Relaxed structures: Pnnm In4Se3(100) on P-4m2 AlGaAs2(001) [zincblende (100)]

2 cells of In4Se3(100) on 8 of AlGaAs2(001), with [001] along [010]; the film is strained by +3.5% and −2.2% in the plane and −0.5% along its normal. The learned potential PET-MAD placed the film on the substrate, for up to three pairs of terminations. DFT then relaxed up to 6 Å on each side of the interface, with the rest of the substrate held and the rest of the film rigid, and the same atoms of each slab alone.

The strained slab of Pnnm In4Se3(100) alone (64 In and 48 Se atoms), relaxed in r2SCAN+rVV10:
112
Lattice="0 7.9918 0 -15.9836 0 0 0 0 38.4" pbc="T T F"
In -3.112 3.075 7.324
In -3.112 7.071 7.324
In -14.655 3.079 7.691
In -7.345 3.075 7.677
In -14.655 7.075 7.691
In -7.345 7.071 7.676
Se -0.287 1.081 7.863
Se -0.288 5.077 7.862
Se -10.381 1.081 8.099
Se -5.21 1.078 8.066
Se -10.381 5.078 8.099
Se -5.21 5.073 8.066
In -12.017 3.079 8.426
In -12.017 7.075 8.426
Se -2.552 3.081 10.331
Se -2.552 7.077 10.332
In -4.334 1.083 10.523
In -4.334 5.079 10.523
Se -7.803 3.08 10.611
Se -7.803 7.075 10.611
In -9.501 1.082 10.738
In -9.501 5.078 10.738
Se -13.246 3.077 10.783
Se -13.246 7.073 10.784
In -0.25 1.091 11.041
In -0.25 5.088 11.042
In -11.918 1.079 12.147
In -11.918 5.074 12.147
In -5.938 1.09 12.792
In -5.938 5.086 12.792
In -2.131 1.045 13.784
In -2.131 5.041 13.784
Se -4.578 3.082 14.2
Se -4.578 7.078 14.2
In -8.308 1.075 14.251
Se -15.329 3.082 14.318
In -8.308 5.071 14.251
Se -15.329 7.078 14.318
In -13.528 1.072 14.441
Se -10.019 3.071 14.372
In -13.528 5.068 14.441
Se -10.019 7.067 14.372
Se -2.031 1.077 16.735
In -5.533 3.067 16.666
Se -2.031 5.073 16.735
In -5.533 7.063 16.666
Se -7.335 1.082 16.791
Se -7.335 5.078 16.791
Se -12.564 1.076 16.905
In -0.319 3.073 16.856
Se -12.564 5.072 16.905
In -0.319 7.069 16.856
In -10.116 3.057 17.323
In -10.116 7.053 17.323
In -13.925 3.076 18.305
In -13.925 7.072 18.305
In -3.921 3.062 18.96
In -3.921 7.058 18.96
In -7.75 3.118 19.93
In -7.75 7.114 19.93
Se -5.281 1.085 20.353
In -1.542 3.1 20.406
Se -5.281 5.081 20.353
In -1.542 7.096 20.406
Se -15.816 1.102 20.536
Se -10.507 1.087 20.474
Se -15.816 5.098 20.536
Se -10.507 5.083 20.474
In -12.309 3.091 20.594
In -12.309 7.087 20.594
In -4.319 1.096 22.823
In -4.319 5.092 22.823
Se -7.823 3.093 22.884
Se -2.518 3.088 22.944
Se -7.823 7.089 22.884
Se -2.518 7.084 22.944
In -9.537 1.097 23.019
In -9.537 5.093 23.019
Se -13.271 3.084 23.062
Se -13.271 7.08 23.062
In -15.732 1.114 23.49
In -15.732 5.109 23.49
In -11.918 1.079 24.463
In -11.918 5.074 24.463
In -5.938 1.09 25.108
In -5.938 5.086 25.108
In -2.224 1.1 26.261
Se -15.413 3.098 26.327
In -2.224 5.096 26.261
Se -15.413 7.094 26.327
Se -4.644 3.09 26.53
Se -4.644 7.085 26.53
In -8.301 1.1 26.568
Se -10.04 3.095 26.629
In -8.301 5.096 26.568
Se -10.04 7.091 26.629
In -13.606 1.103 26.677
In -13.606 5.099 26.677
In -15.568 3.099 28.984
In -15.568 7.095 28.984
Se -7.491 1.095 29.147
Se -7.491 5.091 29.147
In -5.514 3.088 29.175
In -5.514 7.084 29.175
Se -13.682 1.103 29.32
Se -1.532 1.103 29.264
Se -13.682 5.099 29.32
Se -1.532 5.099 29.264
In -9.975 3.087 29.549
In -9.975 7.083 29.549
In -3.02 3.102 31.077
In -3.02 7.098 31.077
